Relaxed surfaces of Hf4ZrN6 (Cmcm)

Miller indices refer to the conventional cell with roughly a = 3.1 Å, b = 10.6 Å, c = 16.0 Å. A slab's termination, or an adsorbate's site, needn't be the most stable one. Unless it was free, the lattice is the bulk crystal's, which may come from another functional.

A (012) slab (32 Hf, 48 N and 8 Zr atoms), relaxed in r2SCAN:
88
Lattice="3.1189 0 0 0 26.4206 0 0 0 29.2729" pbc="T T F"
N 0 0.653 7.648
N 1.559 3.652 8.084
Hf 1.559 1.651 8.514
Hf 0 25.204 8.499
N 1.559 6.558 8.621
Zr 0 4.741 8.873
Hf 0 7.872 9.099
N 1.559 9.526 9.233
N 0 23.315 9.432
Hf 0 10.968 9.663
N 1.559 12.528 9.84
N 1.559 25.82 9.871
Hf 0 14.076 10.212
N 0 2.104 10.278
N 1.559 15.603 10.366
N 1.559 4.85 10.79
Hf 1.559 23.478 10.754
Hf 0 17.09 10.945
N 1.559 18.678 11.066
N 0 7.673 11.157
Hf 0 0.03 11.268
Hf 1.559 2.9 11.534
Zr 0 20.234 11.496
N 0 10.624 11.675
N 1.559 21.66 11.815
Hf 0 5.772 11.961
Zr 1.559 8.934 12.081
N 0 24.554 12.163
N 0 13.596 12.298
Hf 1.559 12.057 12.353
N 1.559 0.86 12.656
Hf 1.559 15.149 12.715
N 0 3.522 13.032
N 0 16.679 13.104
Hf 1.559 18.237 13.382
N 1.559 6.239 13.461
N 0 19.867 13.632
Zr 1.559 24.571 13.831
N 0 8.979 13.871
Hf 1.559 21.475 13.989
Hf 0 1.313 14.144
N 1.559 11.858 14.394
N 0 22.966 14.387
Hf 1.559 4.176 14.483
Hf 0 7.072 14.789
N 1.559 14.702 14.886
N 0 25.81 14.879
Hf 1.559 9.934 15.129
Hf 0 16.193 15.284
N 1.559 2.269 15.402
Zr 0 13.097 15.442
N 1.559 17.801 15.641
N 0 5.009 15.812
Hf 0 19.431 15.891
N 1.559 7.726 16.24
N 1.559 20.99 16.168
N 0 10.387 16.617
Hf 0 22.519 16.558
Hf 0 25.611 16.92
N 1.559 24.072 16.975
N 1.559 13.114 17.11
Zr 0 2.313 17.191
Hf 1.559 5.476 17.312
N 0 16.008 17.458
N 1.559 0.623 17.598
Hf 0 8.348 17.739
Zr 1.559 17.434 17.777
Hf 1.559 11.218 18.005
N 1.559 3.575 18.116
N 0 18.99 18.207
Hf 1.559 20.578 18.328
N 0 6.398 18.483
Hf 0 14.191 18.519
N 0 22.066 18.907
N 1.559 9.143 18.995
Hf 1.559 23.593 19.061
N 0 11.848 19.402
N 0 25.141 19.433
Hf 1.559 0.28 19.609
N 1.559 14.353 19.841
N 0 1.722 20.04
Hf 1.559 3.376 20.174
Zr 1.559 6.507 20.4
N 0 4.689 20.651
Hf 0 9.597 20.759
Hf 1.559 12.464 20.773
N 0 7.596 21.188
N 1.559 10.595 21.625

A (132) slab (40 Hf, 60 N and 10 Zr atoms), relaxed in r2SCAN:
110
Lattice="7.0379 0 0 -2.8914 16.6567 0 0 0 27.5689" pbc="T T F"
Hf 2.797 0.104 7.709
N 0.902 0.738 8.062
Hf 5.918 1.336 8.502
N 3.68 1.562 8.673
N 3.237 11.212 9.07
N 4.932 7.036 9.298
N 2.096 8.458 9.32
Hf 4.139 9.361 9.332
N -0.75 9.751 9.289
N -0.045 15.543 9.309
N -0.391 2.948 9.405
N 0.715 5.746 9.356
Hf 2.823 6.298 9.422
Hf 0.011 7.836 9.421
Zr 1.839 2.76 9.488
N 3.567 4.322 9.46
Hf 5.73 4.878 9.457
Zr 1.092 11.007 9.463
Hf -2.067 16.106 9.816
N -0.713 12.332 10.08
N 5.865 0.138 10.181
Hf 4.142 12.64 10.21
Hf 3.788 0.618 10.643
N 2.166 13.513 10.853
Hf 0.067 14.026 10.888
N 1.571 1.01 10.957
N 4.201 9.185 11.429
N 1.25 10.574 11.403
N 5.728 4.953 11.509
N 2.857 6.403 11.521
N 0.025 7.823 11.512
Zr -1.018 10.551 11.481
N -2.005 14.702 11.521
Zr -0.34 2.136 11.645
N 1.534 3.561 11.608
Hf 3.676 4.085 11.63
Hf 0.794 5.6 11.601
Hf 4.963 7.133 11.603
Hf 2.107 8.626 11.561
N 4.52 2.174 11.793
Hf 2.873 15.308 11.855
N 4.199 11.779 12.178
N 0.78 15.846 12.336
Hf 2.083 12.148 12.535
Hf -1.221 16.626 12.848
N 0.067 12.928 13.006
N 6.527 0.299 13.103
Hf -2.052 13.427 13.347
N -0.833 9.953 13.588
Hf 0.006 8.045 13.737
Zr 3.998 9.93 13.678
N 6.514 2.916 13.813
Hf 1.631 3.396 13.832
N 3.666 4.244 13.809
Hf 5.755 4.964 13.791
N 0.818 5.721 13.784
Hf 2.919 6.477 13.778
N 5.008 7.197 13.76
N 2.16 8.526 13.756
N 2.891 14.049 13.784
Zr 4.676 1.511 13.891
N 2.469 1.489 13.981
Hf 0.797 14.671 14.221
N 2.148 11.142 14.466
N -1.322 15.17 14.563
Hf -0.034 11.472 14.721
Hf 3.7 15.95 15.034
N -2.035 12.252 15.233
N 1.584 16.32 15.391
Hf 2.91 12.79 15.714
N 4.155 9.267 15.776
Hf 4.998 7.356 15.939
Zr 1.976 9.306 15.924
Hf -0.47 2.816 16.008
Hf 3.711 4.309 15.966
N 5.817 5.039 16.048
Hf 0.843 5.842 15.968
N 0.103 7.88 15.961
N 0.75 13.396 16.048
Zr 2.654 0.89 16.088
N 4.473 2.257 16.14
N 1.612 3.618 16.057
N 2.947 6.489 16.06
N 0.387 0.867 16.166
N 0.065 10.431 16.612
Hf -1.322 14.072 16.681
N 3.617 14.585 16.716
Hf 4.887 10.823 16.926
N 2.809 11.304 17.388
Hf 1.641 15.458 17.359
N -0.542 15.767 17.488
Hf 0.812 11.992 17.753
Zr 0.544 0.435 18.106
Hf 1.626 3.605 18.148
Hf 5.852 5.144 18.147
Hf 2.945 6.564 18.112
N 5.107 7.12 18.109
Zr -0.203 8.681 18.081
Hf 4.535 2.081 18.237
N -0.459 2.983 18.249
N 0.921 5.695 18.213
N 2.027 8.493 18.164
N 2.386 1.69 18.28
N 3.742 4.406 18.27
N -1.21 12.555 18.259
N 5.437 0.23 18.499
N 4.994 9.879 18.896
Hf 2.756 10.105 19.067
N 0.734 10.704 19.507
Hf -1.161 11.338 19.86

A (132) slab (40 Hf, 60 N and 10 Zr atoms), relaxed in r2SCAN:
110
Lattice="7.0379 0 0 -2.8914 16.6567 0 0 0 27.1276" pbc="T T F"
N 4.006 11.61 7.696
Hf 2.136 12.295 8.107
N 0.081 12.897 8.389
Hf -2.018 13.159 8.677
N -0.829 9.785 8.864
N 2.238 8.438 8.997
Zr 4.059 9.852 8.991
N 3.716 4.273 9.107
N 0.859 5.729 9.083
N 5.075 7.041 9.09
Hf 0.09 7.981 9.087
N 2.862 13.952 9.06
Hf 5.801 4.983 9.213
Hf 2.954 6.492 9.157
N 2.471 1.608 9.308
N -0.506 2.989 9.256
Hf 1.627 3.437 9.256
Zr 4.476 1.973 9.394
Hf 0.704 14.633 9.583
N 2.107 11.106 9.776
N -1.377 15.043 9.8
Hf -0.054 11.267 9.967
Hf 3.735 15.844 10.33
N -2.016 12.169 10.506
N 1.537 16.344 10.576
Hf 2.893 12.734 11.006
N 4.175 9.328 11.082
N 2.961 6.524 11.237
N 0.117 7.857 11.176
Zr 2.582 0.804 11.347
N 1.59 3.657 11.34
N 5.79 5.088 11.314
Hf 4.993 7.434 11.278
Zr 1.972 9.278 11.264
N 0.822 13.458 11.334
Hf -0.403 2.668 11.426
Hf 3.705 4.333 11.409
Hf 0.857 5.84 11.362
N 0.362 0.755 11.484
N 4.435 2.258 11.451
Hf -1.271 13.997 11.784
N 0.096 10.421 12.008
N 3.65 14.609 12.029
Hf 4.986 10.849 12.302
Hf 1.636 15.359 12.628
N 2.898 11.438 12.743
N -0.54 15.674 12.87
Hf 0.842 12.119 13.146
N 2.07 8.617 13.348
Hf 5.813 5.203 13.544
N 0.867 5.888 13.536
Hf 2.938 6.678 13.505
N 5.097 7.221 13.473
Zr -0.126 8.634 13.465
Hf 4.481 2.156 13.623
N -0.486 2.946 13.592
Hf 1.606 3.631 13.583
N 3.71 4.417 13.564
N -1.255 12.745 13.564
Zr 0.507 0.2 13.662
N 2.323 1.613 13.655
N 5.35 0.217 13.78
Hf 3.686 13.372 13.982
N 5.068 9.816 14.258
N 1.63 14.052 14.385
Hf 2.892 10.132 14.499
Hf -0.458 14.641 14.826
N 0.878 10.882 15.099
N -2.606 15.07 15.12
Hf -1.239 11.493 15.343
N 0.02 8.079 15.644
Hf 3.715 4.501 15.719
Hf 0.785 6.166 15.701
N 2.984 6.576 15.677
Hf 2.427 1.4 15.849
Hf -0.475 2.994 15.766
N 1.629 3.746 15.814
N 5.829 5.177 15.788
Zr 4.837 8.03 15.781
N 3.706 12.033 15.793
N 4.459 2.31 15.89
Zr 2.556 16.213 15.863
N 0.265 0.977 15.952
N 0.352 16.163 16.046
Hf 1.635 12.757 16.121
N 2.991 9.147 16.552
N -0.494 13.322 16.621
Hf 0.792 9.646 16.798
Hf -2.456 14.224 17.16
N -1.133 10.448 17.327
N 2.421 14.385 17.352
Hf 3.824 10.857 17.545
Zr 2.944 6.861 17.733
N 4.948 7.226 17.819
Hf 1.618 3.851 17.915
Hf 5.792 5.397 17.871
N 0.888 5.845 17.871
Hf 0.291 0.853 18.04
N 2.344 1.793 18.038
Hf 4.465 2.342 17.971
N -0.478 3.105 18.045
N 3.703 4.561 18.021
N 5.182 0.396 18.13
N 1.666 11.539 18.067
Zr 0.469 15.639 18.137
N -1.681 15.706 18.263
Hf -0.492 12.331 18.45
N 4.447 12.593 18.738
Hf 2.392 13.196 19.021
N 0.522 13.881 19.432

A (131) slab (40 Hf, 60 N and 10 Zr atoms), relaxed in r2SCAN with the first 44 atoms held:
110
Lattice="7.0379 0 0 2.0732 16.1603 0 0 0 27.4782" pbc="T T F"
Zr 1.958 10.714 11.49
N 7.135 9.316 11.722
N 3.656 16.099 11.692
Hf 4.972 8.863 11.821
N 2.945 7.978 11.978
Hf 6.594 0.742 12.096
Hf 7.872 7.335 12.096
N 7.135 11.988 12.111
N 5.783 6.568 12.215
N 4.431 1.148 12.32
Hf 3.694 5.802 12.335
Hf 4.972 12.395 12.335
N 1.583 5.159 12.453
Hf 6.594 4.274 12.61
N 4.431 3.821 12.709
N 2.945 13.198 12.739
Zr 2.57 2.423 12.941
Hf 7.872 13.78 13.036
N 0.36 2.405 13.061
N 5.783 14.481 13.368
N 2.095 10.396 13.676
Hf 3.694 15.181 13.701
Zr 6.923 10.378 13.796
N 5.062 8.98 14.028
N 8.621 15.763 13.998
Hf 2.899 8.527 14.126
N 7.909 7.642 14.284
Hf 4.521 0.406 14.401
Hf 5.799 6.999 14.402
N 5.062 11.652 14.417
N 3.71 6.232 14.521
N 2.358 0.812 14.625
Hf 1.62 5.466 14.64
Hf 2.899 12.059 14.641
N 6.548 4.823 14.758
Hf 4.521 3.938 14.916
N 2.358 3.485 15.015
N 7.909 12.862 15.045
Zr 0.497 2.087 15.247
Hf 5.799 13.444 15.341
N 5.325 2.069 15.367
N 3.71 14.145 15.674
N 7.059 10.06 15.981
Hf 8.658 14.845 16.007
N 4 12.583 7.697
Hf 2.133 13.333 8.014
N 7.108 13.932 8.215
Hf 5.018 14.261 8.473
N 2.846 15.114 8.741
N 6.19 10.907 9.107
Zr 4.054 11.018 9.209
Hf 7.734 15.818 9.213
N 3.568 0.105 9.32
N 2.196 9.6 9.445
Hf 7.093 9.153 9.598
N 5.053 8.212 9.712
Hf 1.633 0.951 9.844
N 2.111 12.355 9.822
N 7.876 6.88 9.901
Hf 2.931 7.697 9.874
N 6.472 1.402 10.039
Hf 6.982 12.538 9.98
N 3.634 5.575 10.137
Hf 5.756 6.175 10.124
Hf 1.629 4.684 10.392
N 5.016 13.5 10.412
N 6.495 4.229 10.459
N 2.476 2.748 10.556
Zr 4.74 2.778 10.721
Hf 2.896 14.136 10.82
N 7.85 14.853 11.087
N 4.16 10.744 11.357
Hf 5.767 15.491 11.436
Zr 4.844 10.144 16.222
N 2.997 8.666 16.296
N 6.551 15.428 16.347
Hf 7.84 8.202 16.401
N 5.838 7.274 16.617
Hf 2.409 0.023 16.653
Hf 3.728 6.609 16.664
N 2.969 11.345 16.775
Hf 6.575 5.128 16.922
N 1.646 5.852 16.851
Hf 7.831 11.813 16.911
N 0.302 0.468 16.988
N 4.476 4.459 17.11
Hf 2.416 3.631 17.188
N 7.333 3.123 17.366
N 5.848 12.598 17.351
Zr 5.516 1.746 17.508
N 3.258 1.731 17.6
Hf 3.715 13.177 17.59
N 8.64 13.793 17.971
Zr 2.98 9.094 18.337
N 4.966 9.586 18.343
Hf 6.563 14.564 18.256
N 7.939 8.221 18.601
N 4.432 15.028 18.571
Hf 5.81 7.783 18.654
Hf 1.616 6.233 18.931
N 3.711 6.984 18.947
Hf 2.449 15.968 18.984
N 5.227 0.115 19.163
Hf 4.493 4.776 19.175
N 6.583 5.515 19.159
N 2.358 4.195 19.336
Hf 7.394 3.212 19.464
Zr 3.443 1.465 19.562
N 5.204 2.86 19.554
N 1.26 1.402 19.946

A (133) slab (40 Hf, 60 N and 10 Zr atoms), relaxed in r2SCAN with the first 37 atoms held:
110
Lattice="7.0379 0 0 -0.8182 17.4525 0 0 0 25.4107" pbc="T T F"
Zr 1.958 7.784 10.834
Hf 3.702 14.525 10.918
Hf 2.908 11.266 11
N 1.54 14.858 11.242
N 0.818 11.853 11.506
N 0.097 8.848 11.77
Hf 5.767 12.441 12.012
Hf 4.972 9.181 12.093
Zr -0.322 15.922 12.178
Hf 4.521 0.343 12.348
N 4.507 15.874 12.289
N 1.54 17.333 12.323
N 6.548 1.238 12.43
Hf 1.62 1.89 12.486
N 3.656 12.924 12.452
N 3.71 2.66 12.573
Hf 5.799 3.431 12.661
N 0.871 4.082 12.717
N 2.945 9.849 12.695
Hf 2.899 4.977 12.799
N 5.062 5.44 12.823
N 2.095 6.899 12.858
Zr -0.115 6.85 12.969
Hf 0.834 10.332 13.135
Hf 1.629 13.592 13.053
N -0.534 13.925 13.377
N 5.783 10.92 13.641
N 5.062 7.915 13.905
Hf 3.694 11.507 14.147
Hf 2.899 8.248 14.228
Zr 4.643 14.989 14.313
N 2.433 14.941 14.424
N -0.534 16.399 14.458
Hf 1.629 16.863 14.483
N 4.475 0.305 14.565
Hf 6.585 0.957 14.621
N 1.583 11.991 14.587
N 4.017 10.505 7.641
Hf 2.795 14.528 7.847
N 2.493 0.419 7.981
Zr 4.487 0.699 8.116
N 6.528 1.799 8.126
Hf 2.124 11.142 8.065
Hf 1.633 2.229 8.171
N 3.705 3.101 8.154
Hf 5.786 3.77 8.313
N 0.854 4.53 8.286
N 5.063 5.851 8.442
N 0.863 14.949 8.4
Hf 2.939 5.286 8.46
N 0.078 11.707 8.524
Hf 0.059 6.765 8.571
N 2.22 7.232 8.552
N 6.221 8.601 8.616
Hf 5.012 12.004 8.627
Zr 4.083 8.61 8.701
Hf 5.889 15.431 8.784
N 3.604 15.804 9.12
N 2.866 12.776 9.256
N 2.104 9.795 9.625
Hf 0.762 13.347 9.836
Hf -0.07 9.992 9.879
Zr 1.689 16.769 9.918
N -0.516 16.804 10.141
N 4.429 0.787 10.203
Hf 6.608 1.287 10.244
N 5.725 13.889 10.246
N 1.597 2.19 10.267
Hf 3.701 2.844 10.42
N 5.78 3.618 10.416
N 2.947 5.054 10.531
N 5.02 10.838 10.531
Hf 0.843 4.349 10.555
N 0.11 6.388 10.629
Hf 4.991 5.919 10.691
N 4.161 7.857 10.717
N 1.655 1.679 14.725
Hf 3.734 2.478 14.725
N 5.852 3.118 14.87
Hf 0.8 4.115 14.912
N 2.985 4.541 14.943
N 0.895 8.95 14.903
N 0.095 6.013 15.033
Hf 5.851 9.447 15.302
Hf -0.337 12.781 15.252
Zr 4.993 6.087 15.367
N 4.505 12.999 15.494
N 3.741 10.036 15.934
N 2.986 7.013 16.059
Zr 2.501 14.185 16.443
Hf 0.78 7.529 16.462
N 0.376 14.17 16.536
Hf -0.508 16.004 16.55
N 6.508 11.091 16.625
N 4.387 15.552 16.563
Hf 4.485 0.063 16.667
N 5.729 7.843 16.737
Hf 1.573 10.69 16.684
N 1.557 16.892 16.7
Hf 1.628 1.505 16.823
N 6.59 0.769 16.873
N 3.717 2.223 17.037
Hf 5.838 3.061 16.968
N 0.91 3.513 17.033
Zr 3.008 4.355 17.007
Hf 4.496 11.714 17.057
N 4.969 4.878 17.187
Hf 3.71 8.363 17.299
N 2.607 12.299 17.531
N 1.751 8.926 17.737

A (114) slab (40 Hf, 60 N and 10 Zr atoms), relaxed in r2SCAN:
110
Lattice="5.4842 0 0 -1.9369 19.9695 0 0 0 27.21" pbc="T T F"
Hf 3.194 6.475 7.513
Hf -0.832 14.555 7.918
N 1.606 5.47 8.032
Hf 2.014 16.17 8.147
N 2.537 8.087 8.311
Hf -0.089 4.224 8.398
N 0.8 19.705 8.434
N -0.041 9.434 8.729
N 3.649 2.99 8.899
N 2.744 11.225 8.898
N -0.01 12.986 8.923
Zr -0.676 18.356 8.853
N 4.441 5.823 9.148
N 2.92 14.577 9.107
N 0.137 15.895 9.068
Hf 2.109 1.488 9.226
Zr 0.692 7.502 9.201
N 2.903 17.461 9.315
Hf 3.546 9.441 9.466
Hf 0.835 11.061 9.587
N 0.212 0.354 9.733
Hf 2.618 4.693 9.857
Hf 3.625 12.673 10.034
N 0.895 3.435 10.131
Hf 1.99 19.15 10.105
Hf 1.072 14.331 10.413
Hf 4.685 2.242 10.668
N 1.612 6.354 10.808
N 0.045 18.005 10.774
Zr -1.48 16.121 10.876
N 4.519 7.858 11.004
N 1.851 9.444 11.093
N 2.839 1.037 11.16
N -0.858 11.019 11.222
N 1.857 12.561 11.387
Zr -0.346 5.726 11.592
N -0.833 14.086 11.561
N 3.697 3.952 11.703
N 2.087 15.629 11.749
Hf -0.886 19.761 11.711
Hf 2.656 7.625 12.033
Hf 1.786 2.983 12.246
Hf -0.009 9.275 12.219
N 2.741 18.631 12.158
Hf 2.778 10.957 12.469
Hf 1.043 17.239 12.537
N 0.078 1.627 12.64
Hf 0.16 12.608 12.744
Hf 3.745 0.494 13.143
N 0.766 4.596 13.104
N -0.834 16.25 13.141
N 3.673 6.162 13.33
Zr 3.156 14.468 13.28
N 0.971 7.714 13.487
N 3.711 9.224 13.605
N 0 19.209 13.605
N 0.966 10.734 13.723
Zr 4.265 3.981 13.93
N 3.748 12.286 13.88
N 2.771 2.198 14.069
N 1.171 13.852 14.106
Hf 3.676 17.954 14.067
Hf 1.777 5.84 14.466
N 1.859 16.821 14.57
Hf 0.893 1.209 14.673
Hf 4.643 7.492 14.741
Hf 1.946 9.173 14.991
Hf 0.151 15.465 14.964
N 2.743 19.787 15.052
Hf -0.72 10.823 15.177
N -0.15 2.819 15.461
N 3.724 14.496 15.507
Hf 0.886 18.657 15.499
N 2.77 4.362 15.649
Zr 2.283 12.722 15.618
N 0.08 5.887 15.823
N 2.795 7.429 15.988
N 0.086 9.004 16.117
N -0.902 17.411 16.05
N 2.902 10.59 16.206
Zr 3.417 2.327 16.334
N 1.892 0.443 16.436
N 0.325 12.094 16.402
Hf 2.736 16.207 16.542
Hf 0.865 4.117 16.797
N 1.042 15.014 17.079
Hf 3.494 19.268 17.105
Hf 3.797 5.776 17.176
Hf -0.681 13.755 17.353
N 1.725 18.094 17.477
Hf 1.102 7.388 17.623
Hf 3.875 9.007 17.744
N 4.519 0.988 17.895
Zr 1.245 10.947 18.009
Hf -0.172 16.961 17.984
N 1.799 2.553 18.142
N 4.501 3.871 18.103
N 2.98 12.626 18.062
N 1.947 5.462 18.287
N 4.677 7.223 18.312
N 3.772 15.458 18.311
Zr 2.613 0.092 18.357
N 1.977 9.015 18.481
Hf 2.026 14.224 18.812
N -0.8 18.713 18.776
N -0.6 10.361 18.899
Hf -0.077 2.279 19.063
N 0.331 12.979 19.178
Hf 2.768 3.893 19.292
Hf 4.227 11.973 19.697

A (112) slab (32 Hf, 48 N and 8 Zr atoms), relaxed in r2SCAN with the first 34 atoms held:
88
Lattice="5.4842 0 0 1.7737 17.0731 0 0 0 26.2028" pbc="T T F"
Hf 3.69 6.412 11.066
N 3.412 11.449 11.125
Zr 3.135 2.849 11.295
Hf 0.154 0.918 11.365
N 2.729 8.48 11.535
Hf 4.577 16.336 11.585
Hf 1.794 14.668 11.817
N 1.869 5.451 11.867
Hf 4.444 13.013 12.037
Zr 1.463 11.082 12.107
N 1.186 2.482 12.277
Hf 0.907 7.519 12.336
N 3.749 0.951 12.516
Hf 5.638 4.261 12.615
N 5.445 9.403 12.741
N 2.755 16.536 12.82
N 4.597 6.442 13.101
N 5.484 14.978 13.101
N 2.729 13.421 13.383
N 3.749 3.481 13.462
Hf 3.557 8.623 13.588
N 5.445 11.933 13.687
Hf 2.803 5.364 13.867
N 2.525 10.402 13.926
Zr 2.248 1.802 14.095
Hf 6.525 16.943 14.166
N 1.842 7.432 14.336
Hf 3.69 15.289 14.386
Hf 6.392 13.62 14.617
N 0.982 4.404 14.668
Hf 3.557 11.966 14.838
Zr 6.06 10.034 14.908
N 0.299 1.435 15.078
Hf 5.505 6.472 15.137
N 0.148 0.2 7.746
N 5.297 5.443 8.033
N 4.611 15.584 8.036
Hf 5.174 10.583 8.068
Hf 4.585 7.306 8.31
N 4.358 12.353 8.365
N 1.772 13.841 8.362
Hf 3.819 0.191 8.647
Hf 1.053 1.791 8.629
Zr 4.012 3.889 8.719
N 3.658 9.49 8.751
Hf 2.724 15.641 8.76
N 2.747 6.64 9.116
Hf 5.365 14.016 9.076
Zr 2.491 12.175 9.313
N 2.077 3.583 9.403
Hf 1.867 8.591 9.468
Hf 1.096 5.363 9.682
N 4.718 2.063 9.773
N 6.3 10.464 9.845
N 1.9 0.551 10.057
N 5.47 7.475 10.249
N 6.411 16.079 10.347
N 3.649 14.515 10.649
N 4.636 4.537 10.715
Hf 4.441 9.685 10.822
N 6.32 12.985 10.999
N 4.656 16.951 15.226
Hf 4.784 3.203 15.36
N 4.561 8.35 15.48
N 1.861 15.466 15.611
N 4.567 13.869 15.861
N 3.708 5.444 15.971
N 1.795 12.294 16.154
N 2.887 2.436 16.322
N 4.475 10.803 16.426
Hf 2.609 7.514 16.522
N 1.665 9.343 16.813
Zr 1.171 0.651 16.884
Hf 1.887 4.313 16.916
N 0.951 6.3 17.078
Hf 5.614 15.946 17.162
Hf 2.762 14.364 17.333
N 5.542 3.416 17.419
Zr 5.182 8.945 17.497
Hf 2.7 10.98 17.533
Hf 5.5 12.678 17.456
N 4.846 0.501 17.868
Hf 4.53 5.525 17.936
N 3.72 16.078 17.874
Hf 3.989 2.372 18.111
N 3.881 7.457 18.162
N 6.404 14.316 18.183
N 3.084 4.189 18.594

A (112) slab (32 Hf, 48 N and 8 Zr atoms), relaxed in r2SCAN with the first 34 atoms held:
88
Lattice="5.4842 0 0 1.7737 17.0731 0 0 0 25.9211" pbc="T T F"
N 1.638 9.354 10.844
Zr 1.361 0.754 11.013
Hf 5.638 15.896 11.083
N 0.955 6.385 11.254
Hf 2.803 14.242 11.304
Hf 5.505 12.573 11.535
N 5.579 3.357 11.585
Zr 5.173 8.987 11.826
Hf 2.67 10.919 11.755
N 4.896 0.387 11.995
Hf 4.618 5.424 12.054
N 3.749 15.929 12.234
Hf 3.864 2.166 12.334
N 3.672 7.308 12.459
N 6.466 14.441 12.538
N 2.824 4.347 12.82
N 3.711 12.884 12.82
N 6.439 11.326 13.101
N 1.976 1.386 13.18
Hf 1.783 6.528 13.306
N 3.672 9.838 13.405
Hf 1.029 3.27 13.585
N 6.235 8.307 13.644
Zr 2.248 16.78 13.814
Hf 4.751 14.849 13.884
N 5.553 5.338 14.054
Hf 1.916 13.194 14.104
Hf 4.618 11.526 14.336
N 4.692 2.309 14.386
Zr 4.286 7.94 14.626
Hf 1.783 9.871 14.556
N 5.783 16.413 14.796
Hf 3.731 4.377 14.855
N 2.862 14.882 15.035
N 2.798 13.533 7.744
N 3.547 3.363 7.758
Hf 3.419 8.491 7.789
Hf 2.818 5.221 8.044
N 2.585 10.262 8.078
N 5.478 11.759 8.066
Zr 2.255 1.836 8.426
Hf 6.504 16.884 8.395
N 1.898 7.4 8.476
Hf 3.701 15.177 8.462
Hf 6.436 13.479 8.593
N 0.989 4.538 8.834
Hf 3.589 11.916 8.78
Zr 6.191 10.049 9.025
N 0.283 1.466 9.094
Hf 5.591 6.496 9.191
Hf 4.821 3.297 9.414
N 4.726 17.057 9.493
N 4.532 8.373 9.586
N 1.925 15.577 9.768
N 3.714 5.374 9.975
N 4.632 13.988 10.056
N 1.866 12.431 10.337
N 2.866 2.442 10.432
Hf 2.679 7.589 10.54
N 4.54 10.905 10.688
Hf 1.939 4.324 10.823
Hf 3.016 1.107 15.081
N 2.791 6.254 15.188
N 5.559 13.372 15.291
N 2.782 11.772 15.567
N 1.941 3.35 15.687
N 5.527 10.237 15.865
N 1.128 0.365 16.045
N 2.708 8.718 16.144
Hf 0.829 5.441 16.247
N 5.35 7.229 16.506
Hf 5.604 2.224 16.641
Zr 6.655 15.611 16.617
N 4.664 4.208 16.788
Hf 3.823 13.862 16.885
N 3.772 1.333 17.139
Zr 3.415 6.864 17.19
Hf 6.468 12.205 17.176
Hf 6.383 8.989 17.293
Hf 3.608 10.596 17.264
N 1.927 13.994 17.607
N 4.834 15.495 17.588
Hf 2.76 3.443 17.655
Hf 2.222 0.288 17.835
N 2.111 5.374 17.881
N 4.586 12.26 17.894
N 1.8 10.576 18.18
N 1.312 2.112 18.316
